Relaxed crystal structures

YZnSn (P63/mmc), relaxed in r2SCAN+rVV10:
{"group": "P6_3/mmc", "cell": {"a": 4.504, "c": 7.641}, "sites": [["Y", "2a", 0, 0, 0], ["Zn", "2c", "1/3", "2/3", 0.25], ["Sn", "2d", "1/3", "2/3", 0.75]]}

CaIrSn (Pnma), relaxed in r2SCAN+rVV10:
{"group": "Pnma", "cell": {"a": 7.253, "b": 4.485, "c": 7.92}, "sites": [["Ca", "4c", 0.0194, 0.25, 0.1807], ["Ir", "4c", 0.2871, 0.25, 0.8901], ["Sn", "4c", 0.1609, 0.25, 0.573]]}

NiZnSn (F-43m), relaxed in r2SCAN+rVV10:
{"group": "F-43m", "cell": {"a": 5.855}, "sites": [["Ni", "4a", 0, 0, 0], ["Zn", "4c", 0.25, 0.25, 0.25], ["Sn", "4d", 0.75, 0.75, 0.75]]}

YTlSn (I41/amd), relaxed in r2SCAN+rVV10:
{"group": "I4_1/amd", "origin": 2, "cell": {"a": 4.542, "c": 30.116}, "sites": [["Y", "8e", 0, 0.25, 0.2985], ["Tl", "8e", 0, 0.25, 0.1229], ["Sn", "8e", 0, 0.25, 0.7867]]}

YTlSn (Cmcm), relaxed in r2SCAN+rVV10:
{"group": "Cmcm", "cell": {"a": 4.525, "b": 16.235, "c": 4.322}, "sites": [["Y", "4c", 0, 0.0915, 0.25], ["Tl", "4c", 0, 0.7394, 0.25], ["Sn", "4c", 0, 0.4327, 0.25]]}

CaIrSn (P4/nmm), relaxed in r2SCAN+rVV10:
{"group": "P4/nmm", "origin": 2, "cell": {"a": 4.4, "c": 7.059}, "sites": [["Ir", "2a", 0.75, 0.25, 0], ["Sn", "2c", 0.25, 0.25, 0.2165], ["Ca", "2c", 0.25, 0.25, 0.6926]]}
